Relaxed surfaces of Ba3LiBiTe2 (Cmce)

Miller indices refer to the conventional cell with roughly a = 21.2 Å, b = 7.2 Å, c = 14.2 Å. A slab's termination, or an adsorbate's site, needn't be the most stable one. Unless it was free, the lattice is the bulk crystal's, which may come from another functional.

A (100) slab (12 Ba, 4 Bi, 4 Li and 8 Te atoms), relaxed in r2SCAN+rVV10:
28
Lattice="7.1855 0 0 0 14.2399 0 0 0 22.8765" pbc="T T F"
Te 5.185 1.655 7.912
Te 1.592 5.465 7.912
Te 5.593 8.775 7.912
Te 2 12.585 7.912
Ba 1.561 1.909 7.981
Ba 5.153 5.21 7.981
Ba 2.032 9.029 7.981
Ba 5.625 12.33 7.981
Li 3.593 0 9.751
Li 0 7.12 9.751
Bi 1.996 1.638 11.438
Ba 5.691 1.979 11.438
Ba 2.099 5.141 11.438
Bi 5.589 5.482 11.438
Bi 1.597 8.758 11.438
Ba 5.087 9.099 11.438
Ba 1.494 12.261 11.438
Bi 5.19 12.602 11.438
Li 3.593 0 13.126
Li 0 7.12 13.126
Ba 1.561 1.909 14.895
Ba 5.153 5.21 14.895
Ba 2.032 9.029 14.895
Ba 5.625 12.33 14.895
Te 5.185 1.655 14.965
Te 1.592 5.465 14.965
Te 5.593 8.775 14.965
Te 2 12.585 14.965

A (001) slab (12 Ba, 4 Bi, 4 Li and 8 Te atoms), relaxed in r2SCAN+rVV10:
28
Lattice="7.1855 0 0 3.5928 10.5667 0 0 0 26.9332" pbc="T T F"
Ba 5.676 0 7.924
Ba 1.563 3.567 8.148
Ba 5.156 7 8.148
Bi 1.974 0 8.196
Te 5.189 3.498 8.265
Te 8.781 7.069 8.265
Li 3.592 1.65 9.887
Li 7.185 8.916 9.887
Bi 5.19 0 11.516
Te 2.011 3.512 11.609
Te 5.603 7.055 11.609
Ba 5.634 3.535 11.771
Ba 9.227 7.032 11.771
Ba 1.483 0 11.898
Ba 5.075 0 15.036
Ba 2.041 3.535 15.162
Ba 5.634 7.032 15.162
Te 5.603 3.512 15.325
Te 9.196 7.055 15.325
Bi 1.597 0 15.417
Li 7.185 1.65 17.046
Li 3.592 8.916 17.046
Bi 5.566 0 18.737
Te 1.596 3.498 18.668
Te 5.189 7.069 18.668
Ba 5.156 3.567 18.785
Ba 8.748 7 18.785
Ba 2.083 0 19.009

A (201) slab (24 Ba, 8 Bi, 8 Li and 16 Te atoms), relaxed in r2SCAN+rVV10:
56
Lattice="7.1855 0 0 3.5928 17.7321 0 0 0 36.4376" pbc="T T F"
Ba 5.172 16.988 8.117
Te 8.805 16.837 8.173
Te 5.584 14.224 10.078
Ba 9.201 14.082 10.244
Ba 5.668 1.538 10.635
Li 7.23 16.695 10.561
Bi 1.985 1.317 10.839
Ba 5.606 11.472 12.247
Te 9.17 11.256 12.335
Bi 8.804 16.406 12.846
Ba 5.085 16.112 13.05
Li 3.636 0.951 13.17
Te 5.183 3.321 13.646
Ba 1.55 3.43 13.616
Te 5.161 8.639 14.277
Ba 8.718 8.546 14.487
Li 3.59 11.052 14.81
Ba 8.671 13.628 14.953
Bi 5.183 13.345 15.195
Te 2.027 0.692 15.699
Ba 5.65 0.577 15.823
Ba 5.138 5.694 16.206
Te 1.574 5.562 16.403
Bi 9.166 10.748 17.135
Ba 5.687 10.427 17.312
Li 3.56 13.032 17.523
Ba 5.661 15.612 17.867
Te 9.212 15.454 17.968
Te 5.619 2.857 18.469
Ba 2.068 2.699 18.571
Li 7.153 5.28 18.915
Ba 2.094 7.884 19.126
Bi 5.573 7.563 19.303
Te 5.167 12.75 20.035
Ba 8.731 12.617 20.232
Ba 5.65 0.002 20.615
Te 5.62 17.619 20.738
Bi 1.591 4.966 21.243
Ba 5.078 4.683 21.485
Li 7.183 7.259 21.628
Ba 5.126 9.765 21.95
Te 8.754 9.672 22.16
Ba 5.142 14.881 22.822
Te 8.775 14.99 22.792
Li 7.228 17.36 23.267
Ba 1.493 2.199 23.387
Bi 5.212 1.906 23.591
Te 5.577 7.055 24.102
Ba 2.013 6.839 24.191
Bi 5.577 16.994 25.598
Ba 9.261 16.774 25.802
Li 3.638 1.616 25.876
Ba 5.609 4.229 26.194
Te 1.991 4.087 26.359
Ba 1.58 1.323 28.321
Te 5.212 1.474 28.265
